Relaxed point defects in SO8La4Se2Cu2 (Ccce)

Each is one defect in a periodic cell, named by the atoms that it adds and removes. Nearby atoms may have rearranged, and its site needn't be the most stable one. Unless it was free, the lattice is the bulk crystal's, which may come from another functional.

S in place of one La atom (Cu16La31O64S9Se16, charge -3), relaxed in r2SCAN:
136
Lattice="0 11.6202 0 0 0 11.6203 16.1007 2.9051 5.8102" pbc="T T T"
S 0 5.787 0.168
O 0.996 0.694 0.609
O 0.883 6.603 1.023
O 3.681 1.445 1.433
O 3.657 4.343 1.402
O 3.843 10.193 1.413
O 3.734 7.227 1.473
O 1.189 9.587 1.693
O 0.989 3.502 2.218
S 0.16 9.138 2.679
La 4.935 2.871 2.85
La 2.482 11.572 2.837
La 2.459 5.765 2.91
Se 6.551 5.767 2.884
La 4.929 8.675 2.905
Se 6.595 11.595 2.894
O 0.753 1.678 3.694
O 0.911 8.399 3.695
O 3.742 1.374 4.312
O 3.789 4.321 4.285
Cu 8.047 7.167 4.32
O 3.672 10.127 4.295
O 3.675 7.207 4.353
Cu 8.037 13.002 4.384
Cu 7.968 4.474 4.507
O 12.351 7.326 4.468
Cu 8.034 10.282 4.475
O 1.093 4.516 5.186
S 0.148 5.651 5.236
O 0.844 10.719 5.492
La 2.628 2.835 5.777
Se 6.511 2.872 5.78
La 4.885 5.805 5.804
La 2.372 8.697 5.763
Se 6.56 8.681 5.794
La 4.919 11.547 5.779
La 11.199 2.93 5.876
La 13.582 5.834 5.888
Se 9.454 5.885 5.907
O 0.837 6.722 5.945
La 11.203 8.77 5.923
La 13.63 11.64 5.86
Se 9.489 11.669 5.913
S 0.074 0.1 6.233
O 15.168 13.696 6.384
O 1.032 1.199 6.531
O 15.246 7.796 6.785
Cu 7.974 4.329 7.192
Cu 8.052 10.091 7.222
O 3.642 10.17 7.22
O 3.785 1.409 7.291
Cu 7.973 1.506 7.298
O 3.679 4.359 7.267
O 12.356 4.369 7.324
O 3.617 7.241 7.268
O 12.444 10.166 7.346
O 12.405 13.101 7.303
O 12.379 7.263 7.362
Cu 8.035 7.371 7.373
O 15.216 4.867 7.733
O 0.864 8.96 7.794
O 15.25 11.231 7.826
O 0.579 4.104 7.932
La 4.91 2.885 8.716
Se 9.355 3.007 8.722
S 16.083 5.559 8.709
La 2.408 5.8 8.715
Se 6.534 5.812 8.673
La 4.876 8.686 8.654
La 2.424 11.615 8.653
Se 6.564 11.566 8.686
La 13.538 2.904 8.849
La 11.181 5.865 8.815
S 0.11 8.219 8.804
Se 9.472 8.783 8.809
La 13.651 8.752 8.848
La 11.22 11.729 8.811
O 15.691 13.266 9.054
O 0.962 2.286 9.401
O 15.168 6.322 9.569
O 16.042 8.913 9.627
O 1.069 7.98 9.914
O 11.949 13.438 10.039
O 3.645 4.312 10.126
O 3.767 7.177 10.145
Cu 8.034 7.203 10.098
O 3.694 10.159 10.093
Cu 8.047 13.013 10.083
O 3.647 1.408 10.154
Cu 7.974 4.479 10.226
O 12.419 4.502 10.227
O 12.349 7.328 10.271
O 12.195 10.164 10.319
Cu 8.028 10.262 10.266
O 0.687 10.844 10.402
S 13.671 11.037 10.472
O 0.922 5.018 10.916
O 15.001 3.488 11.297
La 2.424 2.877 11.595
Se 6.562 2.881 11.585
La 4.914 5.752 11.598
La 2.619 8.685 11.601
Se 6.562 8.666 11.579
La 4.933 11.615 11.565
La 11.116 2.962 11.726
Se 9.426 5.871 11.701
La 13.625 5.855 11.676
O 14.979 8.183 11.673
Se 9.412 11.699 11.711
La 11.139 8.721 11.826
Cu 8.035 4.291 13.018
Cu 8.035 10.09 13.013
O 12.361 4.439 13.145
Cu 8.035 1.564 13.185
Cu 7.974 7.333 13.188
O 12.431 7.258 13.191
O 12.19 10.043 13.297
O 12.19 13.274 13.252
O 15.754 14.108 13.349
O 15.117 5.167 13.722
O 15.858 9.783 14.117
La 13.567 2.926 14.523
La 11.222 11.684 14.515
La 11.18 5.853 14.613
S 15.998 5.995 14.56
Se 9.407 8.751 14.635
La 13.575 8.809 14.603
Se 9.396 3.003 14.666
O 15.002 11.822 15.069
O 15.106 6.646 15.542
O 12.351 4.42 16.035
O 12.37 10.206 16.083
O 12.436 13.137 16.073
O 15.186 3.92 16.551
O 15.169 9.529 16.828
S 16.058 2.93 17.215

S in place of one Cu atom (Cu15La32O64S9Se16, charge +1), loosely relaxed in r2SCAN:
136
Lattice="0 11.6202 0 0 0 11.6203 16.1007 2.9051 5.8102" pbc="T T T"
S 0.001 0.003 0.004
O 0.92 0.825 0.822
O 0.902 6.626 0.825
O 3.709 4.385 1.431
O 3.654 10.181 1.442
O 3.71 1.488 1.486
O 3.656 7.291 1.481
O 0.918 3.723 2.082
O 0.9 9.554 2.095
S 0.01 2.894 2.907
La 4.907 2.918 2.919
La 2.455 5.801 2.912
Se 6.572 5.853 2.935
La 4.874 8.705 2.912
La 2.461 11.627 2.922
Se 6.694 11.526 3.191
O 0.919 2.069 3.733
O 0.906 7.886 3.731
O 3.687 4.328 4.328
O 3.68 10.142 4.347
O 3.71 1.431 4.385
Cu 8.038 4.374 4.371
O 3.672 7.236 4.386
Cu 8.058 7.259 4.392
Cu 8.137 1.558 4.457
Cu 8.13 10.009 4.514
O 0.914 4.987 4.985
O 0.903 10.79 4.977
La 2.454 2.909 5.8
Se 6.569 2.948 5.846
La 11.212 2.906 5.785
S 0 5.809 5.811
La 4.885 5.812 5.813
Se 9.514 5.809 5.812
La 13.652 5.799 5.801
La 2.449 8.712 5.816
La 11.217 8.698 5.801
Se 9.531 11.599 5.836
La 13.649 11.619 5.796
Se 6.582 8.709 5.864
La 4.876 11.623 5.861
O 0.895 0.826 6.623
O 0.903 6.635 6.641
O 15.203 7.87 6.63
O 15.196 13.706 6.643
O 12.419 4.325 7.232
O 3.673 4.386 7.237
Cu 8.043 7.228 7.228
O 12.443 10.126 7.218
O 3.657 10.2 7.249
Cu 7.999 13.044 7.187
O 3.656 1.48 7.29
Cu 8.056 4.401 7.265
O 12.438 7.228 7.276
O 3.684 7.293 7.293
Cu 8.051 10.181 7.313
O 12.427 13.038 7.273
O 0.907 3.728 7.882
O 15.205 4.974 7.891
O 0.892 9.537 7.879
O 15.2 10.797 7.883
Se 9.544 8.645 8.645
La 4.876 2.912 8.705
Se 9.46 2.86 8.708
La 13.632 2.891 8.709
La 2.45 5.816 8.712
La 11.224 5.8 8.699
Se 6.584 5.861 8.717
La 4.867 8.733 8.732
La 13.666 8.701 8.706
La 2.408 11.627 8.705
La 11.229 11.59 8.673
S 16.097 11.62 8.721
Se 6.619 11.649 8.758
O 0.901 2.091 9.549
O 15.209 6.626 9.545
O 0.891 7.883 9.532
O 15.184 12.435 9.551
Cu 8.131 4.497 10.017
Cu 8.047 10.01 10.007
O 3.684 4.347 10.142
O 12.415 4.364 10.143
O 3.613 10.129 10.127
O 12.44 10.167 10.116
O 3.653 1.443 10.178
O 3.658 7.25 10.201
Cu 8.05 7.314 10.179
O 12.447 7.265 10.176
O 12.401 13.083 10.187
Cu 8.133 1.494 10.374
O 15.19 3.726 10.777
O 0.912 4.98 10.788
O 15.197 9.539 10.793
O 0.897 10.789 10.795
Se 6.687 3.179 11.52
Se 9.603 11.449 11.452
La 2.463 2.923 11.626
La 11.208 2.903 11.622
S 0 5.799 11.615
Se 9.534 5.837 11.59
La 13.651 5.796 11.616
La 4.877 5.863 11.626
La 2.409 8.71 11.628
La 11.236 8.669 11.595
La 4.81 11.59 11.587
La 13.628 11.601 11.609
S 16.092 14.521 11.607
Se 6.624 8.773 11.652
O 15.196 7.883 12.442
O 15.185 13.697 12.433
S 7.326 12.633 12.615
O 12.422 4.319 13.04
Cu 8.017 7.202 13.023
O 12.398 10.134 13.037
O 12.424 7.218 13.09
Cu 8.132 10.399 13.141
O 12.408 13.041 13.089
Cu 8.125 4.479 13.151
O 15.194 4.98 13.704
O 15.178 10.791 13.692
La 13.644 2.897 14.519
La 11.206 5.784 14.525
S 16.098 5.815 14.524
Se 9.46 8.707 14.483
La 13.632 8.707 14.507
La 11.214 11.622 14.527
S 16.087 11.615 14.516
Se 9.493 2.956 14.562
O 15.191 6.649 15.341
O 15.187 12.445 15.345
O 12.441 4.379 15.948
O 12.418 10.189 15.94
O 12.418 7.28 15.994
O 12.42 13.092 15.989
O 15.198 3.734 16.607
O 15.191 9.529 16.603

S in place of one Cu atom (Cu15La32O64S9Se16, charge -1), loosely relaxed in r2SCAN:
136
Lattice="0 11.6202 0 0 0 11.6203 16.1007 2.9051 5.8102" pbc="T T T"
S 0.005 0.006 0.003
S 0.008 5.816 0.012
O 0.92 0.836 0.818
O 0.909 6.651 0.831
O 3.656 4.438 1.449
O 3.728 10.257 1.426
O 3.751 1.526 1.478
O 3.651 7.352 1.501
O 0.904 3.698 2.09
O 0.905 9.572 2.117
S 0.005 2.873 2.924
La 4.944 2.964 2.913
La 2.454 5.844 2.921
La 4.907 8.765 2.931
La 2.507 11.66 2.898
Se 6.524 5.933 2.995
Se 6.609 11.553 3.002
O 0.921 2.055 3.751
O 0.88 7.903 3.751
O 3.678 4.354 4.339
O 3.646 10.163 4.344
Cu 8.062 13.04 4.341
O 3.706 1.46 4.379
Cu 8.035 4.468 4.392
O 3.646 7.266 4.403
Cu 8.046 10.087 4.39
Cu 8.052 7.256 4.458
O 0.906 4.982 4.994
O 0.889 10.792 4.98
La 2.481 2.909 5.818
La 11.164 2.884 5.804
Se 6.575 2.955 5.814
Se 9.562 5.822 5.833
La 13.65 5.773 5.828
La 4.883 5.856 5.82
La 2.443 8.743 5.821
Se 6.53 8.704 5.821
La 11.216 8.668 5.825
La 4.918 11.63 5.788
Se 9.53 11.565 5.82
La 13.61 11.604 5.819
O 0.895 0.815 6.64
O 15.199 13.708 6.64
O 0.884 6.622 6.657
O 15.212 7.89 6.652
Cu 8.047 1.451 7.058
O 12.418 4.3 7.248
O 3.664 4.41 7.245
Cu 8.019 4.476 7.201
Cu 8.041 7.277 7.19
Cu 8.12 10.03 7.191
O 3.67 10.215 7.242
O 3.704 1.508 7.3
O 12.449 7.198 7.306
O 3.641 7.316 7.303
O 12.436 10.104 7.251
O 12.393 13.011 7.304
O 0.895 3.702 7.888
O 15.196 4.942 7.922
O 0.898 9.579 7.925
O 15.198 10.817 7.883
Se 9.48 3.006 8.637
Se 6.526 5.917 8.649
Se 6.578 11.476 8.593
S 0.007 2.877 8.733
La 13.576 2.863 8.748
La 4.917 2.973 8.714
La 2.445 5.833 8.726
La 11.2 5.777 8.723
Se 9.559 8.612 8.669
La 4.894 8.738 8.717
La 13.655 8.674 8.728
La 11.191 11.541 8.728
S 16.087 11.64 8.729
La 2.518 11.658 8.74
O 0.935 2.066 9.553
O 15.205 6.604 9.564
O 0.892 7.914 9.563
O 15.161 12.449 9.552
Cu 8.085 12.961 9.556
Cu 8.037 4.574 10.005
Cu 8.074 10.032 10.034
O 3.668 4.381 10.138
O 12.444 10.134 10.141
O 3.774 1.474 10.207
O 12.359 4.318 10.17
O 12.449 7.224 10.202
O 3.642 7.291 10.197
Cu 8.059 7.257 10.161
O 3.725 10.196 10.162
O 12.332 13.047 10.215
O 15.18 3.727 10.8
O 0.915 4.992 10.804
O 15.186 9.526 10.806
O 0.912 10.797 10.798
La 2.514 2.932 11.626
La 13.606 5.723 11.638
Se 9.498 5.825 11.64
La 4.864 5.914 11.646
Se 6.601 8.706 11.623
S 16.089 8.698 11.633
La 2.485 8.792 11.634
La 13.584 11.587 11.636
La 5.037 11.682 11.645
S 16.088 14.517 11.624
La 11.051 2.824 11.652
Se 6.543 3.396 11.679
La 11.227 8.619 11.651
Se 9.582 11.157 11.666
S 7.992 1.501 11.764
O 15.185 7.862 12.449
O 15.174 13.686 12.44
O 12.358 4.26 13.053
O 12.443 7.165 13.131
Cu 8.038 7.283 13.097
O 12.447 10.078 13.077
O 12.345 12.994 13.107
Cu 8.089 4.57 13.324
Cu 8.035 9.998 13.294
O 15.188 4.945 13.741
O 15.193 10.821 13.708
La 13.584 2.86 14.523
La 13.643 8.675 14.548
La 11.154 11.552 14.536
S 16.09 11.646 14.545
Se 9.46 2.964 14.631
La 11.182 5.752 14.558
Se 9.562 8.602 14.621
O 15.215 6.612 15.378
O 15.173 12.459 15.375
O 12.439 4.352 15.974
O 12.446 7.249 16.028
O 12.418 10.163 15.963
O 12.385 13.063 16.007
O 15.202 3.731 16.601
O 15.193 9.535 16.614

S in place of one Cu atom (Cu15La32O64S9Se16, charge -3), loosely relaxed in r2SCAN:
136
Lattice="0 11.6202 0 0 0 11.6203 16.1007 2.9051 5.8102" pbc="T T T"
S 0.014 11.615 0.008
O 0.934 0.816 0.826
O 0.914 6.666 0.804
O 3.64 4.448 1.407
O 3.735 10.248 1.402
O 3.731 1.517 1.457
O 3.662 7.35 1.474
O 0.916 3.712 2.084
O 0.923 9.563 2.102
La 4.993 2.955 2.835
S 0.024 2.876 2.914
La 2.484 5.839 2.883
Se 6.617 5.807 2.9
S 0.012 8.725 2.914
La 4.95 8.747 2.89
Se 6.611 11.569 2.944
La 2.538 11.651 2.877
Se 9.581 3.03 3.495
O 0.946 2.05 3.727
O 0.921 7.894 3.733
O 3.742 1.453 4.342
O 3.713 4.344 4.278
O 3.688 10.158 4.319
O 3.685 7.264 4.366
Cu 8.053 10.193 4.365
Cu 8.065 12.961 4.422
Cu 7.97 4.519 4.543
Cu 8.041 7.184 4.451
O 0.923 4.986 4.99
O 0.921 10.796 4.986
La 2.499 2.913 5.754
S 0 5.817 5.794
La 4.919 5.847 5.77
La 13.648 5.795 5.849
La 2.487 8.742 5.786
Se 6.566 8.74 5.812
La 11.171 8.684 5.844
S 16.093 8.739 5.814
S 0.007 11.61 5.813
La 4.952 11.643 5.781
La 13.572 11.589 5.827
Se 6.529 2.922 5.851
La 11.205 2.875 5.905
Se 9.562 5.855 5.93
Se 9.503 11.54 5.923
O 0.905 0.822 6.639
O 0.894 6.676 6.6
O 15.208 13.696 6.64
O 15.211 7.913 6.665
O 3.661 1.489 7.244
Cu 8.036 1.492 7.21
O 3.624 4.443 7.158
Cu 8.045 4.366 7.235
Cu 8.047 7.322 7.222
O 3.696 10.222 7.216
O 12.468 4.319 7.296
O 12.444 7.202 7.319
O 3.675 7.333 7.257
O 12.417 10.094 7.264
Cu 8.046 10.09 7.355
O 12.43 12.985 7.361
O 0.884 3.693 7.851
O 15.221 4.95 7.907
O 0.908 9.533 7.895
O 15.215 10.808 7.89
La 4.849 2.987 8.648
Se 6.518 5.897 8.619
Se 9.497 2.935 8.683
La 2.408 5.871 8.659
Se 9.57 8.605 8.673
La 13.648 8.677 8.728
La 4.917 8.756 8.691
La 2.49 11.642 8.701
La 13.608 2.853 8.773
La 11.212 5.768 8.752
La 11.172 11.534 8.799
Se 6.661 11.68 8.762
O 0.915 2.083 9.543
O 15.23 6.594 9.57
O 0.884 7.918 9.583
O 15.207 12.44 9.563
O 3.502 4.409 10.03
Cu 7.944 4.456 9.984
Cu 7.979 10.009 10.024
O 3.631 7.306 10.143
Cu 8.035 7.271 10.112
O 12.493 10.126 10.144
O 3.718 10.191 10.128
O 3.658 1.435 10.157
O 12.439 4.35 10.17
O 12.48 7.212 10.204
O 12.397 13.028 10.232
Cu 7.963 1.822 10.291
O 15.209 3.725 10.793
O 0.871 5.006 10.781
O 15.203 9.527 10.756
O 0.915 10.787 10.795
Se 6.086 3.21 11.339
Se 9.622 10.977 11.516
La 2.508 2.942 11.587
La 4.855 5.885 11.557
Se 9.466 5.867 11.601
Se 6.541 8.667 11.599
La 2.501 8.784 11.609
La 4.995 11.692 11.585
La 11.109 2.846 11.674
La 13.612 5.736 11.672
La 11.238 8.591 11.664
La 13.587 11.567 11.659
O 15.199 7.913 12.445
O 15.195 13.687 12.439
S 8.635 1.981 12.453
Cu 8.078 4.143 12.542
O 12.385 4.29 13.112
Cu 8.007 7.312 13.096
O 12.441 10.09 13.09
O 12.448 7.148 13.177
Cu 8.057 10.058 13.16
O 12.378 12.988 13.15
O 15.186 4.935 13.726
O 15.196 10.784 13.729
S 16.096 5.79 14.519
La 11.065 11.634 14.499
S 16.09 11.633 14.54
La 13.579 2.865 14.573
La 11.166 5.728 14.611
Se 9.504 8.616 14.632
La 13.582 8.701 14.57
O 15.196 6.627 15.337
O 15.183 12.474 15.345
O 12.488 4.383 16.017
O 12.347 10.185 15.966
O 12.417 13.062 16.049
O 12.417 7.261 16.059
O 15.219 3.732 16.613
O 15.163 9.556 16.624

S in place of one Cu atom (Cu15La32O64S9Se16, charge -2, atomic moments summing to 0.7 μB), loosely relaxed in r2SCAN:
136
Lattice="0 11.6202 0 0 0 11.6203 16.1007 2.9051 5.8102" pbc="T T T"
O 0.916 0.82 0.823
O 0.897 6.661 0.821
O 3.64 4.437 1.447
O 3.717 10.249 1.427
O 3.721 1.519 1.487
O 3.637 7.346 1.506
O 0.912 3.72 2.071
O 0.912 9.574 2.091
S 0.019 2.89 2.906
La 4.958 2.964 2.894
La 2.465 5.842 2.916
La 4.922 8.745 2.93
Se 6.608 11.575 2.946
La 2.519 11.654 2.908
Se 6.541 5.895 2.977
O 0.937 2.067 3.724
O 0.896 7.905 3.726
O 3.693 4.352 4.326
O 3.727 1.458 4.381
O 3.646 7.273 4.408
O 3.675 10.169 4.352
Cu 8.047 10.159 4.375
Cu 8.042 12.996 4.386
Cu 8.038 7.233 4.458
Cu 7.952 4.592 4.567
O 0.921 4.984 5.006
O 0.915 10.79 4.984
La 2.497 2.918 5.802
La 11.149 2.904 5.815
S 0.003 5.817 5.811
La 13.639 5.797 5.817
La 4.903 5.856 5.806
La 11.168 8.692 5.816
S 16.089 8.739 5.813
La 2.468 8.756 5.819
Se 6.559 8.753 5.847
S 0.009 11.614 5.81
La 4.939 11.646 5.81
La 13.552 11.616 5.789
Se 6.553 2.927 5.863
Se 9.588 5.864 5.893
Se 9.487 11.588 5.876
O 0.914 0.82 6.636
O 0.896 6.669 6.624
O 15.202 7.901 6.646
O 15.194 13.697 6.621
O 12.439 4.313 7.233
O 3.646 4.43 7.219
Cu 8.044 4.422 7.237
Cu 8.032 7.272 7.2
O 12.404 10.12 7.24
O 3.686 1.505 7.292
Cu 8.044 1.507 7.263
O 12.447 7.218 7.294
O 3.661 7.332 7.295
Cu 8.051 10.117 7.315
O 3.695 10.227 7.25
O 12.386 13.02 7.295
O 0.897 3.712 7.878
O 15.208 4.967 7.901
O 0.9 9.564 7.921
O 15.193 10.83 7.874
S 0.007 2.893 8.726
La 13.622 2.866 8.698
La 4.886 2.981 8.714
Se 9.528 3.003 8.654
La 11.224 5.788 8.719
La 2.428 5.854 8.705
Se 6.537 5.874 8.659
Se 9.548 8.584 8.655
La 4.904 8.743 8.721
La 13.653 8.696 8.699
S 16.098 11.644 8.71
La 2.501 11.655 8.73
La 11.169 11.55 8.756
Se 6.665 11.68 8.788
O 15.193 12.462 9.545
O 0.927 2.094 9.563
O 15.23 6.621 9.554
O 0.88 7.921 9.581
Cu 7.888 9.887 9.948
Cu 7.918 1.843 10.094
O 3.575 4.392 10.102
O 12.487 4.376 10.118
Cu 7.98 4.482 10.123
O 12.479 10.146 10.121
O 3.697 1.451 10.204
Cu 8.044 7.212 10.161
O 12.502 7.225 10.182
O 3.63 7.293 10.179
O 3.716 10.193 10.159
O 12.407 13.036 10.178
O 15.213 3.729 10.788
O 0.88 5.016 10.781
O 15.203 9.527 10.773
O 0.909 10.797 10.785
Se 6.26 3.21 11.507
Se 9.478 10.815 11.499
S 0.005 0.001 11.616
La 2.498 2.939 11.624
La 11.236 2.909 11.601
La 13.678 5.764 11.639
La 4.855 5.878 11.616
Se 6.512 8.629 11.621
La 11.283 8.579 11.638
La 2.484 8.777 11.634
La 13.618 11.579 11.621
La 4.987 11.681 11.633
Se 9.461 5.804 11.674
S 8.849 1.604 12.182
O 15.194 13.695 12.437
O 15.201 7.907 12.458
Cu 8.317 3.79 12.722
O 12.442 4.314 13.076
O 12.48 7.167 13.147
Cu 7.982 7.292 13.133
O 12.445 10.105 13.061
O 12.397 13 13.098
Cu 7.965 9.952 13.247
O 15.21 4.944 13.731
O 15.196 10.808 13.719
La 11.089 11.611 14.437
La 13.598 2.872 14.545
S 16.087 11.644 14.549
La 11.182 5.765 14.562
Se 9.533 8.611 14.634
La 13.612 8.714 14.557
Se 9.378 3.12 14.866
O 15.198 6.628 15.352
O 15.166 12.469 15.361
O 12.352 10.197 15.935
O 12.443 4.373 15.973
O 12.427 7.275 16.03
O 12.347 13.084 15.985
O 15.206 3.736 16.6
O 15.16 9.559 16.622

S in place of one Se atom (Cu16La32O64S9Se15, charge -2), loosely relaxed in r2SCAN:
136
Lattice="0 11.6202 0 0 0 11.6203 16.1007 2.9051 5.8102" pbc="T T T"
S 0.003 0.003 0.017
S 0.008 5.813 0.011
O 0.91 0.831 0.841
O 0.921 6.619 0.848
O 3.661 4.425 1.406
O 3.722 10.216 1.404
O 3.697 1.518 1.456
O 3.703 7.327 1.463
O 0.896 3.725 2.092
O 0.919 9.53 2.075
La 4.924 2.933 2.868
La 2.488 5.837 2.889
Se 6.579 5.841 2.884
S 0.01 8.709 2.905
La 4.958 8.758 2.854
La 2.496 11.637 2.864
Se 6.673 11.646 2.855
O 0.907 2.054 3.725
O 0.919 7.882 3.729
O 3.677 1.461 4.338
O 3.695 4.355 4.306
Cu 8.052 4.414 4.305
O 3.697 10.15 4.284
Cu 8.062 10.222 4.34
Cu 8.068 7.165 4.421
O 3.714 7.262 4.358
Cu 8.045 13.005 4.4
O 0.925 4.976 4.966
O 0.927 10.81 4.967
La 4.908 11.648 5.742
La 2.474 2.925 5.778
Se 6.599 2.952 5.754
S 0.014 5.792 5.801
La 4.924 5.826 5.779
La 2.482 8.731 5.778
Se 6.593 8.728 5.77
La 11.179 8.677 5.837
S 0.012 11.618 5.804
Se 9.537 11.601 5.843
La 11.167 2.849 5.868
Se 9.482 5.735 5.893
La 13.601 5.766 5.857
La 13.595 11.588 5.862
O 0.912 0.84 6.62
O 0.923 6.62 6.625
O 15.197 7.878 6.627
O 15.2 13.697 6.649
O 3.664 1.518 7.239
Cu 8.042 1.497 7.185
O 3.681 4.411 7.203
Cu 8.061 7.338 7.227
Cu 8.058 10.14 7.236
O 3.665 10.206 7.18
O 12.38 4.291 7.285
O 12.386 7.189 7.33
O 3.695 7.306 7.252
O 12.396 10.102 7.276
O 12.389 13.014 7.347
Cu 8.061 4.218 7.367
O 0.905 3.726 7.931
O 15.183 4.975 7.899
O 0.927 9.551 7.927
O 15.202 10.785 7.895
Se 6.444 11.682 8.453
S 0.009 2.872 8.737
La 4.91 2.939 8.676
La 2.477 5.839 8.692
Se 6.6 5.847 8.65
S 16.097 5.795 8.724
S 0.022 8.716 8.746
La 4.917 8.747 8.681
La 13.624 8.67 8.738
La 2.501 11.64 8.684
La 13.615 2.872 8.752
La 11.166 5.766 8.776
Se 9.474 8.724 8.762
La 11.175 11.566 8.833
Se 9.418 2.772 8.854
O 0.922 2.027 9.534
O 15.213 12.438 9.547
O 15.195 6.606 9.569
O 0.934 7.9 9.579
Cu 7.877 10.301 9.87
O 3.7 1.475 10.141
O 3.66 4.373 10.102
Cu 8.053 4.439 10.131
O 12.499 10.125 10.149
O 3.699 10.16 10.101
O 12.388 4.336 10.18
Cu 8.041 7.189 10.204
O 12.405 7.24 10.227
O 3.689 7.271 10.158
O 12.465 13.079 10.23
Cu 7.776 12.812 10.421
O 15.19 3.72 10.795
O 0.905 5.005 10.78
O 15.212 9.524 10.79
O 0.911 10.809 10.802
Se 6.455 3.141 11.549
La 2.497 2.924 11.591
La 4.917 5.868 11.588
Se 6.678 8.747 11.586
La 2.506 8.751 11.603
La 4.982 11.662 11.572
La 11.177 2.79 11.686
Se 9.535 5.783 11.651
La 13.601 5.758 11.657
La 11.21 8.711 11.706
La 13.623 11.572 11.669
S 10.212 11.442 11.814
Cu 7.976 11.119 12.124
O 15.219 7.862 12.435
O 15.228 13.684 12.443
Cu 7.879 1.758 12.964
Cu 8.059 7.297 13.038
O 12.397 4.284 13.09
Cu 8.041 4.382 13.09
O 12.584 10.025 13.137
O 12.438 7.173 13.158
O 12.514 13.028 13.188
O 15.199 4.971 13.708
O 15.244 10.777 13.728
Se 9.472 2.868 14.524
La 11.215 11.546 14.532
La 13.633 2.884 14.576
La 11.178 5.786 14.569
Se 9.486 8.637 14.611
La 13.675 8.652 14.596
O 15.208 6.57 15.41
O 15.201 12.433 15.379
O 12.383 4.343 16.006
O 12.427 10.139 16.007
O 12.422 7.235 16.06
O 12.408 13.077 16.064
O 15.193 3.739 16.631
O 15.207 9.567 16.635

S in place of one Se atom (Cu16La32O64S9Se15, charge -4, atomic moments summing to 1.2 μB), loosely relaxed in r2SCAN:
136
Lattice="0 11.6202 0 0 0 11.6203 16.1007 2.9051 5.8102" pbc="T T T"
O 0.915 0.813 0.8
O 0.904 6.62 0.812
O 3.688 4.384 1.436
O 3.63 10.161 1.417
O 3.678 1.504 1.511
O 3.641 7.271 1.47
O 0.908 9.541 2.047
O 0.918 3.725 2.059
S 0.013 2.896 2.881
La 4.951 2.894 2.921
La 2.488 5.779 2.906
Se 6.463 5.885 2.942
S 0 8.71 2.86
La 4.859 8.682 2.927
La 2.519 11.611 2.924
Se 6.14 11.465 3.08
O 0.911 2.065 3.704
O 0.895 7.869 3.678
Cu 7.791 9.776 3.933
Cu 8.428 12.112 3.964
O 3.698 4.306 4.324
Cu 8.044 7.232 4.254
O 3.667 1.425 4.423
O 3.618 7.204 4.421
O 3.57 10.08 4.384
Cu 7.758 4.653 4.692
O 0.925 4.963 4.976
O 0.883 10.799 4.967
La 2.498 2.893 5.81
La 11.134 2.927 5.766
S 0.012 5.783 5.797
La 4.917 5.807 5.825
La 13.622 5.814 5.778
La 2.45 8.702 5.84
Se 6.59 8.695 5.816
La 11.147 8.723 5.783
La 13.58 11.633 5.759
Se 6.522 2.91 5.881
Se 9.479 5.966 5.912
La 4.927 11.585 5.856
Se 9.49 11.59 5.96
O 0.902 0.828 6.622
O 0.906 6.599 6.645
O 15.205 7.869 6.604
O 15.201 13.692 6.605
O 12.413 4.345 7.18
O 3.658 4.389 7.237
O 12.424 7.23 7.24
O 12.435 10.123 7.171
O 12.427 13.065 7.226
O 3.67 1.472 7.308
Cu 7.981 1.482 7.325
Cu 8.033 4.312 7.278
O 3.695 7.293 7.304
O 3.664 10.176 7.263
Cu 8.03 7.379 7.39
Cu 8.05 10.083 7.359
O 15.188 10.808 7.833
O 0.908 3.726 7.876
O 15.207 4.985 7.858
O 0.889 9.574 7.896
Se 9.544 2.934 8.647
La 13.617 2.916 8.646
S 0.004 2.902 8.702
La 4.941 2.898 8.71
La 2.495 5.811 8.716
Se 6.56 5.814 8.685
La 11.146 5.82 8.668
La 4.962 8.725 8.737
Se 9.587 8.68 8.72
La 13.63 8.694 8.657
La 2.498 11.619 8.734
Se 6.612 11.559 8.723
La 11.172 11.598 8.666
O 0.907 2.082 9.534
O 15.211 6.631 9.516
O 0.895 7.902 9.525
O 15.204 12.441 9.504
Cu 8.062 4.31 10.045
O 3.66 4.344 10.122
O 12.428 4.396 10.07
Cu 8.064 7.241 10.108
O 12.427 7.278 10.139
O 3.694 10.128 10.141
O 12.53 10.17 10.052
O 12.488 13.101 10.105
O 3.68 1.42 10.194
O 3.681 7.234 10.192
O 15.188 3.748 10.782
O 0.914 4.982 10.769
O 15.224 9.525 10.782
O 0.905 10.785 10.763
Cu 7.788 10.658 10.869
S 9.922 11.435 11.267
La 11.213 2.865 11.535
Se 6.377 3.016 11.513
La 11.177 8.743 11.527
La 13.629 11.616 11.547
Cu 8.158 12.99 11.515
La 2.526 2.902 11.619
S 16.09 2.915 11.605
S 0.006 5.801 11.596
La 4.941 5.817 11.616
Se 9.498 5.83 11.577
La 13.605 5.807 11.569
Se 6.625 8.624 11.581
La 2.481 8.715 11.61
S 0.007 11.615 11.594
La 4.965 11.615 11.655
O 15.201 7.856 12.416
O 15.183 13.71 12.428
Cu 8.46 3.802 12.488
O 12.427 4.339 13.001
O 12.455 7.255 13.042
O 12.489 10.103 12.966
O 12.43 13.057 13.036
Cu 7.991 7.2 13.106
Cu 8.126 11.239 13.299
Cu 8.899 1.778 13.718
O 15.197 4.981 13.69
O 15.203 10.812 13.668
Se 9.557 8.657 14.42
La 11.22 11.579 14.414
La 13.588 2.918 14.489
La 11.216 5.873 14.484
La 13.634 8.715 14.486
S 16.089 11.635 14.515
Se 9.386 3.618 14.894
O 15.199 6.64 15.332
O 15.168 12.444 15.34
O 12.458 4.413 15.925
O 12.425 10.177 15.912
O 12.444 7.316 15.986
O 12.371 13.118 15.952
O 15.202 3.726 16.58
O 15.2 9.533 16.584
